Relaxed structures: R3m MoS2(0001) on P3121 Se(10-10)

10 cells of MoS2(0001) on 4 of Se(10-10), with [41-50] along [1-210]; the film is strained by +3.9% and −4.5% in the plane and +0.8% along its normal. The learned potential PET-MAD placed the film on the substrate, for up to three pairs of terminations. DFT then relaxed up to 6 Å on each side of the interface, with the rest of the substrate held and the rest of the film rigid, and the same atoms of each slab alone.

The interface (40 Mo, 80 S and 72 Se atoms), relaxed in r2SCAN+rVV10:
192
Lattice="-8.6239 0 0 -4.312 -10.0624 0 0 0 60.48" pbc="T T F"
Se -10.334 -5.137 7.568
Se -6.022 -5.137 7.568
Se -6.022 -0.106 7.568
Se -1.71 -0.106 7.568
Se -11.751 -8.465 8.348
Se -7.439 -8.465 8.348
Se -7.439 -3.433 8.348
Se -3.127 -3.433 8.348
Se -10.316 -6.803 9.263
Se -6.005 -6.803 9.263
Se -6.005 -1.772 9.263
Se -1.693 -1.772 9.263
Se -8.168 -5.044 11.448
Se -3.856 -5.044 11.448
Se -8.168 -0.013 11.448
Se -3.856 -0.013 11.448
Se -9.606 -8.385 12.293
Se -5.294 -8.385 12.293
Se -9.606 -3.354 12.293
Se -5.294 -3.354 12.293
Se -8.133 -6.708 13.143
Se -3.821 -6.708 13.143
Se -8.133 -1.677 13.143
Se -3.821 -1.677 13.143
Se -10.289 -5.031 15.176
Se -5.977 -5.031 15.176
Se -5.977 0 15.176
Se -1.665 0 15.176
Se -11.762 -8.385 16.027
Se -7.45 -8.385 16.027
Se -7.45 -3.354 16.027
Se -3.138 -3.354 16.027
Se -10.289 -6.708 16.878
Se -5.977 -6.708 16.878
Se -5.977 -1.677 16.878
Se -1.665 -1.677 16.878
Se -8.133 -5.031 18.91
Se -3.821 -5.031 18.91
Se -8.133 0 18.91
Se -3.821 0 18.91
Se -9.606 -8.385 19.761
Se -5.294 -8.385 19.761
Se -9.606 -3.354 19.761
Se -5.294 -3.354 19.761
Se -8.133 -6.708 20.612
Se -3.821 -6.708 20.612
Se -8.133 -1.677 20.612
Se -3.821 -1.677 20.612
Se -10.289 -5.031 22.645
Se -5.977 -5.031 22.645
Se -5.977 0 22.645
Se -1.665 0 22.645
Se -11.758 -8.377 23.484
Se -7.442 -8.378 23.49
Se -7.453 -3.356 23.5
Se -3.14 -3.36 23.514
Se -10.294 -6.698 24.35
Se -5.981 -6.694 24.354
Se -5.991 -1.674 24.355
Se -1.684 -1.67 24.361
Se -12.459 -9.996 26.344
Se -8.216 -9.986 26.381
Se -8.158 -4.979 26.442
Se -3.804 -5.005 26.504
Se -5.34 -8.372 27.261
Se -9.681 -8.33 27.299
Se -9.571 -3.268 27.346
Se -5.269 -3.304 27.358
Se -8.077 -1.572 28.049
Se -8.239 -6.647 28.128
Se -3.88 -1.54 28.12
Se -3.955 -6.691 28.172
S -7.512 -9.351 31.234
S -4.49 -8.344 31.238
S -10.1 -7.333 31.238
S -9.669 -4.319 31.25
S -6.654 -3.313 31.243
S -6.223 -0.296 31.235
S -7.068 -6.324 31.255
S -4.055 -5.309 31.265
S -3.628 -2.321 31.267
S -0.628 -1.304 31.26
Mo -12.378 -10.012 32.799
Mo -9.36 -9.005 32.792
Mo -6.338 -8 32.798
Mo -3.321 -6.99 32.802
Mo -8.924 -5.987 32.801
Mo -5.904 -4.975 32.811
Mo -2.883 -3.976 32.826
Mo -8.498 -2.969 32.809
Mo -5.482 -1.96 32.801
Mo -2.465 -0.953 32.809
S -7.518 -9.344 34.353
S -4.493 -8.346 34.353
S -10.098 -7.341 34.352
S -7.079 -6.334 34.358
S -4.061 -5.331 34.37
S -9.658 -4.325 34.368
S -6.651 -3.308 34.361
S -3.637 -2.301 34.368
S -0.615 -1.297 34.362
S -6.221 -0.29 34.351
S -5.757 -9.728 37.448
S -11.362 -8.722 37.448
S -8.344 -7.716 37.448
S -5.325 -6.709 37.448
S -10.931 -5.703 37.448
S -7.913 -4.697 37.448
S -4.894 -3.691 37.448
S -1.876 -2.684 37.448
S -7.481 -1.678 37.448
S -4.463 -0.672 37.448
Mo -7.604 -9.383 39.007
Mo -4.585 -8.377 39.007
Mo -10.191 -7.371 39.007
Mo -7.173 -6.365 39.007
Mo -4.154 -5.359 39.007
Mo -9.76 -4.352 39.007
Mo -6.742 -3.346 39.007
Mo -3.723 -2.34 39.007
Mo -0.705 -1.333 39.007
Mo -6.31 -0.327 39.007
S -5.754 -9.728 40.565
S -11.359 -8.722 40.565
S -8.341 -7.715 40.565
S -5.322 -6.709 40.565
S -10.928 -5.703 40.565
S -7.91 -4.697 40.565
S -4.891 -3.69 40.565
S -1.873 -2.684 40.565
S -7.479 -1.678 40.565
S -4.46 -0.671 40.565
S -9.494 -9.057 43.697
S -6.475 -8.051 43.697
S -3.457 -7.045 43.697
S -9.063 -6.039 43.697
S -6.044 -5.032 43.697
S -3.026 -4.026 43.697
S -8.631 -3.02 43.697
S -5.613 -2.014 43.697
S -2.595 -1.007 43.697
S -8.2 -0.001 43.697
Mo -5.735 -9.719 45.256
Mo -11.341 -8.713 45.256
Mo -8.322 -7.706 45.256
Mo -5.304 -6.7 45.256
Mo -10.91 -5.694 45.256
Mo -7.891 -4.688 45.256
Mo -4.873 -3.681 45.256
Mo -1.855 -2.675 45.256
Mo -7.46 -1.669 45.256
Mo -4.442 -0.663 45.256
S -9.491 -9.057 46.814
S -6.472 -8.051 46.814
S -3.454 -7.044 46.814
S -9.059 -6.038 46.814
S -6.041 -5.032 46.814
S -3.023 -4.026 46.814
S -8.628 -3.019 46.814
S -5.61 -2.013 46.814
S -2.592 -1.007 46.814
S -8.197 -0.001 46.814
S -7.707 -9.451 49.853
S -4.688 -8.445 49.853
S -10.294 -7.439 49.853
S -7.276 -6.433 49.853
S -4.257 -5.427 49.853
S -9.863 -4.42 49.853
S -6.844 -3.414 49.853
S -3.826 -2.408 49.853
S -0.808 -1.402 49.853
S -6.413 -0.395 49.853
Mo -9.554 -9.105 51.41
Mo -6.536 -8.099 51.41
Mo -3.518 -7.093 51.41
Mo -9.123 -6.087 51.41
Mo -6.105 -5.08 51.41
Mo -3.086 -4.074 51.41
Mo -8.692 -3.068 51.41
Mo -5.674 -2.062 51.41
Mo -2.655 -1.055 51.41
Mo -8.261 -0.049 51.41
S -7.704 -9.451 52.968
S -4.686 -8.444 52.968
S -10.291 -7.438 52.968
S -7.273 -6.432 52.968
S -4.255 -5.426 52.968
S -9.86 -4.419 52.968
S -6.842 -3.413 52.968
S -3.824 -2.407 52.968
S -0.805 -1.401 52.968
S -6.411 -0.394 52.968

The strained slab of R3m MoS2(0001) alone (40 Mo and 80 S atoms), relaxed in r2SCAN+rVV10:
120
Lattice="-8.6239 0 0 -4.312 -10.0624 0 0 0 35.84" pbc="T T F"
S -7.507 -9.346 7.083
S -4.489 -8.34 7.082
S -10.095 -7.334 7.083
S -7.076 -6.328 7.082
S -4.058 -5.321 7.082
S -9.664 -4.316 7.082
S -6.645 -3.309 7.083
S -3.627 -2.302 7.082
S -0.608 -1.296 7.082
S -6.214 -0.29 7.082
Mo -12.376 -10.008 8.64
Mo -9.357 -9.002 8.64
Mo -6.339 -7.996 8.64
Mo -3.321 -6.99 8.64
Mo -8.926 -5.984 8.64
Mo -5.908 -4.977 8.64
Mo -2.89 -3.971 8.64
Mo -8.495 -2.965 8.64
Mo -5.477 -1.958 8.641
Mo -2.458 -0.952 8.64
S -7.511 -9.345 10.197
S -4.492 -8.339 10.198
S -10.098 -7.333 10.197
S -7.079 -6.327 10.197
S -4.061 -5.321 10.197
S -9.667 -4.315 10.198
S -6.649 -3.309 10.197
S -3.63 -2.302 10.198
S -0.612 -1.296 10.198
S -6.217 -0.289 10.198
S -5.726 -9.739 13.238
S -11.332 -8.732 13.238
S -8.313 -7.726 13.238
S -5.295 -6.72 13.238
S -10.901 -5.714 13.238
S -7.882 -4.707 13.238
S -4.864 -3.701 13.238
S -1.845 -2.695 13.238
S -7.451 -1.689 13.238
S -4.433 -0.682 13.238
Mo -7.573 -9.394 14.797
Mo -4.555 -8.388 14.797
Mo -10.161 -7.381 14.797
Mo -7.142 -6.375 14.797
Mo -4.124 -5.369 14.797
Mo -9.729 -4.363 14.797
Mo -6.711 -3.356 14.797
Mo -3.693 -2.35 14.797
Mo -0.674 -1.344 14.797
Mo -6.28 -0.338 14.797
S -5.723 -9.738 16.355
S -11.329 -8.732 16.355
S -8.31 -7.726 16.355
S -5.292 -6.719 16.355
S -10.898 -5.713 16.355
S -7.879 -4.707 16.355
S -4.861 -3.701 16.355
S -1.842 -2.694 16.355
S -7.448 -1.688 16.355
S -4.43 -0.682 16.355
S -9.463 -9.068 19.487
S -6.445 -8.062 19.487
S -3.427 -7.055 19.487
S -9.032 -6.049 19.487
S -6.014 -5.043 19.487
S -2.995 -4.037 19.487
S -8.601 -3.03 19.487
S -5.582 -2.024 19.487
S -2.564 -1.018 19.487
S -8.17 -0.011 19.487
Mo -5.705 -9.729 21.046
Mo -11.31 -8.723 21.046
Mo -8.292 -7.717 21.046
Mo -5.274 -6.71 21.046
Mo -10.879 -5.704 21.046
Mo -7.861 -4.698 21.046
Mo -4.842 -3.692 21.046
Mo -1.824 -2.686 21.046
Mo -7.43 -1.679 21.046
Mo -4.411 -0.673 21.046
S -9.46 -9.067 22.604
S -6.442 -8.061 22.604
S -3.424 -7.055 22.604
S -9.029 -6.049 22.604
S -6.011 -5.042 22.604
S -2.992 -4.036 22.604
S -8.598 -3.03 22.604
S -5.58 -2.024 22.604
S -2.561 -1.017 22.604
S -8.167 -0.011 22.604
S -7.676 -9.462 25.643
S -4.658 -8.456 25.643
S -10.264 -7.449 25.643
S -7.245 -6.443 25.643
S -4.227 -5.437 25.643
S -9.832 -4.431 25.643
S -6.814 -3.424 25.643
S -3.796 -2.418 25.643
S -0.777 -1.412 25.643
S -6.383 -0.406 25.643
Mo -9.524 -9.116 27.2
Mo -6.505 -8.11 27.2
Mo -3.487 -7.103 27.2
Mo -9.093 -6.097 27.2
Mo -6.074 -5.091 27.2
Mo -3.056 -4.085 27.2
Mo -8.661 -3.078 27.2
Mo -5.643 -2.072 27.2
Mo -2.625 -1.066 27.2
Mo -8.23 -0.059 27.2
S -7.674 -9.461 28.758
S -4.655 -8.455 28.758
S -10.261 -7.449 28.758
S -7.243 -6.442 28.758
S -4.224 -5.436 28.758
S -9.83 -4.43 28.758
S -6.811 -3.423 28.758
S -3.793 -2.417 28.758
S -0.775 -1.411 28.758
S -6.38 -0.405 28.758
